Relaxed structures: Pm-3m Ti3AlC(100) on Fm-3m TaN(100)

5 cells of Ti3AlC(100) on 9 of TaN(100), with [02-1] along [011]; the film is strained by +0.0% and +0.0% in the plane and +0.2% along its normal. The learned potential PET-MAD placed the film on the substrate, for up to three pairs of terminations. DFT then relaxed up to 6 Å on each side of the interface, with the rest of the substrate held and the rest of the film rigid, and the same atoms of each slab alone.

The interface (15 Al, 15 C, 54 N, 54 Ta and 45 Ti atoms), relaxed in r2SCAN+rVV10:
183
Lattice="9.3095 0 0 0 9.3095 0 0 0 38.4" pbc="T T F"
N 2.826 3.003 7.159
N 5.929 3.003 7.159
N 9.032 3.003 7.159
N 2.826 6.106 7.159
N 5.929 6.106 7.159
N 9.032 6.106 7.159
N 2.826 9.209 7.159
N 5.929 9.209 7.159
N 9.032 9.209 7.159
Ta 1.272 1.448 7.521
Ta 4.376 1.448 7.521
Ta 7.479 1.448 7.521
Ta 1.272 4.551 7.521
Ta 4.376 4.551 7.521
Ta 7.479 4.551 7.521
Ta 1.272 7.654 7.521
Ta 4.376 7.654 7.521
Ta 7.479 7.654 7.521
Ta 2.865 3.025 9.446
Ta 5.969 3.025 9.446
Ta 9.072 3.025 9.446
Ta 2.865 6.128 9.446
Ta 5.969 6.128 9.446
Ta 9.072 6.128 9.446
Ta 2.865 9.231 9.446
Ta 5.969 9.231 9.446
Ta 9.072 9.231 9.446
N 1.314 1.476 9.697
N 4.418 1.476 9.697
N 7.521 1.476 9.697
N 1.314 4.58 9.697
N 4.418 4.58 9.697
N 7.521 4.58 9.697
N 1.314 7.683 9.697
N 4.418 7.683 9.697
N 7.521 7.683 9.697
N 2.802 3.011 11.7
N 5.905 3.011 11.7
N 9.009 3.011 11.7
N 2.802 6.114 11.7
N 5.905 6.114 11.7
N 9.009 6.114 11.7
N 2.802 9.217 11.7
N 5.905 9.217 11.7
N 9.009 9.217 11.7
Ta 1.259 1.462 11.912
Ta 4.362 1.462 11.912
Ta 7.465 1.462 11.912
Ta 1.259 4.565 11.912
Ta 4.362 4.565 11.912
Ta 7.465 4.565 11.912
Ta 1.259 7.668 11.912
Ta 4.362 7.668 11.912
Ta 7.465 7.668 11.912
Ta 2.839 0.119 13.941
Ta 5.748 6.138 13.93
Ta 9.048 9.047 13.94
Ta 5.93 9.226 13.905
N 1.04 1.466 14.002
Ta 2.8 2.876 13.966
Ta 6.129 3.035 13.95
Ta 8.882 3.067 13.97
N 4.405 4.342 13.99
N 1.273 4.562 13.975
N 7.471 4.83 13.996
Ta 2.966 6.087 13.997
Ta 9.088 6.271 13.989
N 1.528 7.708 13.987
N 7.555 1.314 14.127
N 4.552 1.553 14.127
N 7.339 7.609 14.134
N 4.299 7.836 14.132
N 9.074 0.034 16.148
Ta 1.437 1.502 16.121
N 5.805 3.069 16.145
Ta 7.51 4.415 16.113
Ta 1.271 4.598 16.099
Ta 4.338 4.732 16.103
N 6.038 6.083 16.143
Ta 1.119 7.644 16.101
N 2.783 9.11 16.139
N 5.925 9.239 16.149
N 9.125 2.975 16.216
N 2.876 3.118 16.214
N 8.967 6.044 16.243
N 2.74 6.196 16.249
Ta 4.331 1.473 16.294
Ta 7.482 1.512 16.3
Ta 4.377 7.647 16.305
Ta 7.507 7.677 16.311
N 1.431 1.554 18.215
N 7.537 4.431 18.219
N 4.304 4.73 18.204
N 1.131 7.629 18.21
Ta 2.962 0.186 18.315
Ta 6.199 2.88 18.313
N 1.275 4.58 18.264
Ta 5.665 6.263 18.324
Ta 8.889 8.963 18.321
N 7.687 1.434 18.511
N 4.424 1.668 18.502
N 7.442 7.478 18.52
N 4.189 7.727 18.512
Ta 5.941 9.233 18.524
Ta 9.303 2.888 18.895
Ta 2.968 3.292 18.888
Ta 8.893 5.856 18.894
Ta 2.559 6.271 18.882
Ti 7.628 1.207 20.613
Ti 4.651 1.613 20.604
Ti 7.213 7.538 20.613
Ti 4.244 7.953 20.605
Ti 5.949 4.567 20.725
Ti 1.285 9.237 20.724
C 5.935 9.234 20.742
C 0.258 1.886 20.844
C 3.98 3.553 20.836
C 7.903 5.604 20.846
C 2.307 7.273 20.837
Ti 2.044 2.746 21.345
Ti 3.127 5.34 21.337
Ti 0.526 6.416 21.344
Ti 8.766 3.822 21.351
Ti 5.938 9.236 22.849
Al 3.173 0.859 23.003
Ti 0.227 1.625 22.971
Al 6.875 2.693 23.003
Ti 4.241 3.519 22.967
Ti 7.64 5.641 22.971
Al 5.009 6.469 23
Ti 2.35 7.535 22.967
Al 8.707 8.303 23.002
Al 1.293 4.585 23.216
C 0.356 1.791 25.048
Ti 2.237 2.681 25.008
C 4.078 3.65 25.046
Ti 8.697 3.631 25.007
Ti 3.189 5.532 25.011
C 7.806 5.512 25.049
Ti 0.336 6.483 25.01
C 2.218 7.372 25.046
C 5.941 9.236 24.983
Ti 7.808 0.822 25.089
Ti 5.045 1.793 25.09
Ti 5.942 4.581 25.108
Ti 6.836 7.369 25.088
Ti 4.075 8.341 25.089
Ti 1.287 9.236 25.109
Al 3.148 0.858 27.124
Ti 0.357 1.788 27.131
Al 6.872 2.72 27.124
Ti 4.081 3.65 27.131
Al 1.286 4.582 27.124
Ti 7.805 5.512 27.131
Al 5.01 6.444 27.124
Ti 2.219 7.374 27.131
Al 8.734 8.306 27.124
Ti 5.943 9.236 27.131
Ti 7.804 0.856 29.198
C 0.355 1.788 29.206
Ti 5.012 1.789 29.195
Ti 2.218 2.718 29.198
C 4.079 3.65 29.206
Ti 8.736 3.651 29.195
Ti 5.942 4.58 29.198
Ti 3.15 5.513 29.195
C 7.803 5.512 29.206
Ti 0.356 6.442 29.198
C 2.217 7.374 29.206
Ti 6.874 7.375 29.195
Ti 4.08 8.304 29.198
Ti 1.288 9.237 29.195
C 5.941 9.236 29.206
Al 3.15 0.861 31.138
Al 6.874 2.722 31.138
Al 1.288 4.584 31.138
Al 5.012 6.446 31.138
Al 8.736 8.308 31.138
Ti 0.354 1.789 31.22
Ti 4.078 3.651 31.22
Ti 7.802 5.513 31.22
Ti 2.216 7.375 31.22
Ti 5.94 9.237 31.22

The strained slab of Pm-3m Ti3AlC(100) alone (15 Al, 15 C and 45 Ti atoms), relaxed in r2SCAN+rVV10:
75
Lattice="9.3095 0 0 0 9.3095 0 0 0 24" pbc="T T F"
C 5.887 0.02 6.722
C 0.301 1.882 6.721
C 4.025 3.744 6.722
C 7.749 5.606 6.721
C 2.163 7.468 6.722
Ti 1.232 0.02 7.024
Ti 7.749 0.951 7.024
Ti 4.956 1.882 7.024
Ti 2.163 2.813 7.025
Ti 8.68 3.744 7.025
Ti 5.887 4.675 7.024
Ti 3.095 5.606 7.025
Ti 0.301 6.537 7.025
Ti 6.818 7.468 7.024
Ti 4.025 8.399 7.024
Al 3.094 0.951 8.949
Al 6.818 2.813 8.948
Al 1.232 4.675 8.949
Al 4.956 6.537 8.949
Al 8.68 8.399 8.949
Ti 5.887 0.021 8.96
Ti 0.301 1.882 8.96
Ti 4.027 3.744 8.96
Ti 7.748 5.605 8.96
Ti 2.164 7.468 8.96
Ti 1.232 0.02 11.038
C 5.887 0.02 11.041
Ti 7.749 0.951 11.038
C 0.301 1.882 11.041
Ti 4.957 1.882 11.038
Ti 2.163 2.813 11.037
C 4.025 3.744 11.041
Ti 8.68 3.744 11.038
Ti 5.887 4.675 11.038
Ti 3.095 5.606 11.038
C 7.749 5.606 11.041
Ti 0.302 6.537 11.037
C 2.163 7.468 11.041
Ti 6.818 7.468 11.038
Ti 4.025 8.399 11.038
Ti 5.888 0.02 13.125
Al 3.093 0.952 13.118
Ti 0.303 1.882 13.125
Al 6.817 2.814 13.118
Ti 4.026 3.744 13.125
Al 1.232 4.676 13.118
Ti 7.75 5.605 13.125
Al 4.955 6.537 13.118
Ti 2.164 7.467 13.125
Al 8.679 8.399 13.118
Ti 1.234 0.021 15.189
C 5.887 0.02 15.2
Ti 7.749 0.95 15.192
C 0.301 1.882 15.2
Ti 4.957 1.883 15.189
Ti 2.163 2.812 15.192
C 4.025 3.744 15.2
Ti 8.681 3.745 15.189
Ti 5.887 4.673 15.192
Ti 3.095 5.607 15.189
C 7.749 5.606 15.2
Ti 0.301 6.535 15.192
C 2.163 7.468 15.2
Ti 6.819 7.468 15.189
Ti 4.025 8.397 15.192
Al 3.096 0.954 17.132
Al 6.82 2.816 17.132
Al 1.234 4.678 17.132
Al 4.958 6.54 17.132
Al 8.681 8.402 17.132
Ti 5.885 0.021 17.214
Ti 0.299 1.883 17.214
Ti 4.023 3.745 17.214
Ti 7.747 5.607 17.214
Ti 2.161 7.469 17.214

The interface (15 Al, 15 C, 54 N, 54 Ta and 45 Ti atoms), relaxed in r2SCAN+rVV10:
183
Lattice="9.3095 0 0 0 9.3095 0 0 0 38.4" pbc="T T F"
N 2.826 3.003 7.203
N 5.929 3.003 7.203
N 9.032 3.003 7.203
N 2.826 6.106 7.203
N 5.929 6.106 7.203
N 9.032 6.106 7.203
N 2.826 9.209 7.203
N 5.929 9.209 7.203
N 9.032 9.209 7.203
Ta 1.272 1.448 7.564
Ta 4.376 1.448 7.564
Ta 7.479 1.448 7.564
Ta 1.272 4.551 7.564
Ta 4.376 4.551 7.564
Ta 7.479 4.551 7.564
Ta 1.272 7.654 7.564
Ta 4.376 7.654 7.564
Ta 7.479 7.654 7.564
Ta 2.865 3.025 9.489
Ta 5.969 3.025 9.489
Ta 9.072 3.025 9.489
Ta 2.865 6.128 9.489
Ta 5.969 6.128 9.489
Ta 9.072 6.128 9.489
Ta 2.865 9.231 9.489
Ta 5.969 9.231 9.489
Ta 9.072 9.231 9.489
N 1.314 1.476 9.741
N 4.418 1.476 9.741
N 7.521 1.476 9.741
N 1.314 4.58 9.741
N 4.418 4.58 9.741
N 7.521 4.58 9.741
N 1.314 7.683 9.741
N 4.418 7.683 9.741
N 7.521 7.683 9.741
N 2.802 3.011 11.744
N 5.905 3.011 11.744
N 9.009 3.011 11.744
N 2.802 6.114 11.744
N 5.905 6.114 11.744
N 9.009 6.114 11.744
N 2.802 9.217 11.744
N 5.905 9.217 11.744
N 9.009 9.217 11.744
Ta 1.259 1.462 11.956
Ta 4.362 1.462 11.956
Ta 7.465 1.462 11.956
Ta 1.259 4.565 11.956
Ta 4.362 4.565 11.956
Ta 7.465 4.565 11.956
Ta 1.259 7.668 11.956
Ta 4.362 7.668 11.956
Ta 7.465 7.668 11.956
Ta 3.095 0.163 13.933
Ta 6.203 0.158 13.93
Ta 9.301 0.172 13.931
Ta 6.198 3.25 13.924
Ta 9.304 3.239 13.922
Ta 3.102 3.258 13.921
Ta 3.089 6.378 13.922
Ta 6.193 6.396 13.918
Ta 9.297 6.394 13.918
N 7.746 4.819 14.136
N 1.528 4.803 14.204
N 4.644 4.822 14.207
N 4.63 7.93 14.247
N 1.545 1.704 14.255
N 4.634 1.694 14.258
N 7.74 1.691 14.271
N 1.533 7.926 14.259
N 7.742 7.931 14.269
N 6.119 3.18 16.141
N 6.102 0.121 16.239
N 9.274 0.097 16.245
N 3 3.249 16.17
N 9.162 3.196 16.167
N 3.067 6.267 16.164
N 6.214 6.34 16.172
N 9.228 6.301 16.158
N 3.022 0.119 16.296
Ta 7.645 4.721 16.317
Ta 4.597 4.722 16.4
Ta 1.456 4.794 16.394
Ta 7.632 1.627 16.502
Ta 1.416 1.716 16.478
Ta 4.55 1.665 16.485
Ta 1.498 7.834 16.481
Ta 4.614 7.82 16.467
Ta 7.726 7.886 16.501
Ta 3.2 3.08 18.405
Ta 6.202 3.208 18.425
Ta 0.21 3.386 18.384
N 7.72 4.8 18.384
Ta 5.901 6.197 18.385
Ta 9.215 6.397 18.434
Ta 2.926 6.507 18.4
Ta 6.313 0.021 18.53
Ta 9.115 0.253 18.528
Ta 3.071 0.113 18.574
N 1.676 4.832 18.638
N 4.752 1.56 18.69
N 1.518 1.67 18.738
N 7.843 1.956 18.705
N 4.438 4.752 18.66
N 7.574 7.628 18.725
N 4.619 7.9 18.75
N 1.362 8.02 18.692
Ti 3.02 4.804 20.628
Ti 4.981 1.428 20.709
Al 1.952 1.97 20.739
Ti 8.18 2.769 20.739
Ti 1.133 8.135 20.714
Ti 7.197 6.803 20.759
Al 4.123 7.58 20.768
Al 5.845 4.036 21.049
Al 7.69 0.13 21.073
Al 0.229 5.553 21.062
Ti 3.038 0.133 22.614
Ti 0.273 1.07 22.804
C 4.893 1.066 22.806
Ti 3.924 2.917 22.813
C 8.618 2.922 22.828
Ti 1.192 3.789 22.829
C 3.036 4.783 22.781
Ti 4.884 5.773 22.841
Ti 2.151 6.649 22.836
C 6.768 6.648 22.841
C 1.184 8.503 22.809
Ti 5.806 8.501 22.823
Ti 6.752 1.997 22.939
Ti 7.694 4.784 22.921
Ti 8.633 7.577 22.938
Al 7.693 0.132 24.933
Ti 4.838 1.022 24.896
Al 2.119 1.984 24.914
Ti 8.671 2.905 24.915
Al 5.819 3.853 24.93
Ti 3.038 4.778 24.895
Al 0.257 5.715 24.93
Ti 6.718 6.664 24.92
Al 3.956 7.587 24.917
Ti 1.234 8.556 24.897
Ti 3.037 0.129 26.983
Ti 0.246 1.063 26.982
C 4.899 1.062 26.993
Ti 6.76 1.99 26.983
Ti 3.97 2.925 26.982
C 8.622 2.924 26.993
Ti 1.175 3.852 26.983
C 3.037 4.786 26.993
Ti 7.694 4.787 26.982
Ti 4.899 5.714 26.983
Ti 2.108 6.649 26.982
C 6.76 6.647 26.993
Ti 8.622 7.576 26.983
C 1.175 8.509 26.993
Ti 5.832 8.511 26.982
Ti 4.899 1.062 29.048
Ti 8.623 2.924 29.048
Ti 3.037 4.786 29.048
Ti 6.761 6.648 29.048
Ti 1.175 8.51 29.048
Al 7.693 0.132 29.078
Al 2.107 1.994 29.078
Al 5.831 3.856 29.078
Al 0.245 5.718 29.078
Al 3.969 7.58 29.078
Ti 3.039 0.132 30.977
Ti 0.245 1.061 30.978
Ti 6.763 1.994 30.977
Ti 3.969 2.923 30.978
Ti 1.177 3.856 30.977
Ti 7.693 4.785 30.978
Ti 4.901 5.717 30.977
Ti 2.107 6.647 30.978
Ti 8.625 7.579 30.977
Ti 5.831 8.508 30.978
C 4.901 1.063 31.265
C 8.625 2.925 31.265
C 3.039 4.787 31.265
C 6.763 6.649 31.265
C 1.178 8.511 31.265

The strained slab of Pm-3m Ti3AlC(100) alone (15 Al, 15 C and 45 Ti atoms), relaxed in r2SCAN+rVV10:
75
Lattice="9.3095 0 0 0 9.3095 0 0 0 24" pbc="T T F"
Ti 4.637 0.924 6.739
Ti 8.361 2.786 6.739
Ti 2.775 4.648 6.739
Ti 6.499 6.51 6.739
Ti 0.913 8.372 6.739
Al 1.844 1.855 6.846
Al 5.568 3.717 6.846
Al 9.292 5.579 6.846
Al 3.706 7.44 6.846
Al 7.43 9.303 6.846
C 4.637 0.924 8.781
Ti 9.292 0.924 8.79
Ti 6.499 1.855 8.79
Ti 3.706 2.786 8.79
C 8.36 2.786 8.781
Ti 0.913 3.716 8.789
C 2.775 4.647 8.781
Ti 7.43 4.648 8.79
Ti 4.637 5.578 8.79
Ti 1.844 6.51 8.79
C 6.499 6.509 8.781
Ti 8.361 7.44 8.79
C 0.913 8.371 8.781
Ti 5.568 8.371 8.79
Ti 2.775 9.302 8.79
Ti 4.637 0.924 10.854
Al 1.844 1.855 10.868
Ti 8.361 2.786 10.854
Al 5.568 3.717 10.868
Ti 2.775 4.647 10.854
Al 9.292 5.578 10.868
Ti 6.499 6.509 10.854
Al 3.706 7.44 10.868
Ti 0.913 8.371 10.854
Al 7.43 9.302 10.868
C 4.636 0.924 12.944
Ti 9.293 0.925 12.933
Ti 6.498 1.853 12.934
Ti 3.707 2.787 12.933
C 8.359 2.786 12.944
Ti 0.912 3.715 12.934
C 2.774 4.648 12.944
Ti 7.431 4.649 12.933
Ti 4.636 5.576 12.934
Ti 1.845 6.511 12.933
C 6.497 6.51 12.944
Ti 8.36 7.438 12.934
C 0.912 8.371 12.944
Ti 5.569 8.373 12.933
Ti 2.774 9.3 12.934
Ti 4.636 0.924 14.999
Al 1.844 1.856 15.03
Ti 8.36 2.786 14.999
Al 5.568 3.718 15.03
Ti 2.774 4.648 14.999
Al 9.292 5.58 15.03
Ti 6.498 6.51 14.999
Al 3.706 7.442 15.03
Ti 0.912 8.372 14.999
Al 7.43 9.304 15.03
Ti 9.292 0.923 16.929
Ti 6.5 1.856 16.928
Ti 3.706 2.785 16.929
Ti 0.914 3.718 16.928
Ti 7.43 4.647 16.929
Ti 4.638 5.58 16.928
Ti 1.844 6.509 16.929
Ti 8.362 7.441 16.928
Ti 5.568 8.371 16.929
Ti 2.776 9.303 16.928
C 4.638 0.926 17.216
C 8.362 2.788 17.216
C 2.777 4.649 17.216
C 6.5 6.511 17.216
C 0.915 8.373 17.216
